Relaxed structures from a DFT study of the aqueous cleavage of the B-N bond of B(OH)2-NHBH2 (a cluster model of boron nitride) by acid hydrolysis with H3O⁺; 3 further explicit waters

They can include metastable forms and fragments. Learned potentials proposed many of the starting structures.

The reactants' complex (2 B, 14 H, 1 N and 6 O atoms, charge +1, singlet), relaxed in B3LYP-D4 in a continuum of water:
23
pbc="F F F"
B -0.209 2.081 1.435
N 0.306 0.809 1.138
B 1.341 0.086 1.842
O 1.685 -1.163 1.363
O 1.991 0.561 2.943
O -1.914 -1.644 -0.479
O -1.707 0.808 -1.732
O 0.815 -0.093 -2.424
O 0.569 -2.073 -0.841
H -1.083 2.553 0.748
H 0.227 2.7 2.378
H -0.091 0.321 0.336
H 2.385 -1.613 1.862
H 1.697 1.443 3.22
H -2.161 -1.544 0.454
H -0.442 -1.979 -0.637
H -1.967 -0.737 -0.868
H -1.68 1.576 -1.137
H -2.36 1.036 -2.413
H -0.076 0.314 -2.296
H 0.873 -0.313 -3.367
H 1.051 -1.812 0.001
H 0.75 -1.317 -1.526

The products' complex (2 B, 14 H, 1 N and 6 O atoms, charge +1, singlet), relaxed in B3LYP-D4 in a continuum of water:
23
pbc="F F F"
B 0.226 -1.058 -1.859
N -0.226 0.216 -2.174
B 1.734 1.389 0.137
O 0.552 1.885 0.667
O 2.178 0.147 0.466
O 2.451 2.199 -0.701
O -1.255 0.277 1.613
O -2.945 -0.372 -0.193
O 0.532 -1.561 1.962
H -0.376 -1.719 -1.043
H 1.21 -1.495 -2.409
H 0.236 0.822 -2.847
H 0.319 2.774 0.357
H 1.59 -0.393 1.037
H -0.63 0.971 1.224
H 3.264 1.788 -1.03
H -1.043 0.641 -1.745
H -0.655 -0.52 1.8
H -1.938 0.006 0.89
H -3.791 -0.677 0.174
H -2.605 -1.123 -0.708
H 0.777 -1.786 2.875
H 0.395 -2.409 1.508

An intermediate (2 B, 14 H, 1 N and 6 O atoms, charge +1, singlet), relaxed in B3LYP-D4 in a continuum of water:
23
pbc="F F F"
B -2.894 1.297 1.484
N -1.835 1.543 0.617
B -0.642 0.684 0.319
O 0.625 1.38 0.205
O -0.479 -0.472 1.137
O 1.112 -1.174 -2.418
O -0.912 0.169 -1.247
O 2.522 -0.175 -0.422
O 1.854 -1.801 1.413
H -3.79 2.102 1.604
H -2.926 0.268 2.126
H -1.866 2.418 0.092
H 0.568 2.205 -0.3
H -1.305 -0.744 1.563
H 1.032 -2.142 -2.455
H 1.291 -0.891 -3.33
H 2.147 -0.605 -1.248
H -0.183 -0.37 -1.668
H -1.737 -0.336 -1.345
H 1.81 0.544 -0.183
H 2.4 -0.875 0.33
H 2.255 -1.64 2.281
H 0.953 -1.386 1.447

An intermediate (2 B, 14 H, 1 N and 6 O atoms, charge +1, singlet), relaxed in B3LYP-D4 in a continuum of water:
23
pbc="F F F"
B 0.674 1.636 -1.003
N 1.209 0.287 -1.192
B 0.118 -1.024 -0.713
O 0.776 -2.211 -1.082
O -0.035 -0.869 0.758
O -2.784 1.289 -0.645
O -1.447 1.009 1.667
O 2.112 -1.278 2.107
O -1.131 -0.802 -1.339
H 0.028 2.125 -1.888
H 0.876 2.189 0.041
H 2.065 0.109 -0.655
H 1.582 -2.394 -0.576
H -0.597 -0.076 1.143
H -2.269 0.523 -0.994
H -3.706 0.992 -0.62
H -2.02 1.235 0.884
H -0.918 1.803 1.843
H 0.802 -1.022 1.323
H 2.016 -1.987 2.764
H 2.4 -0.502 2.615
H 1.389 0.059 -2.175
H -1.143 -1.09 -2.263
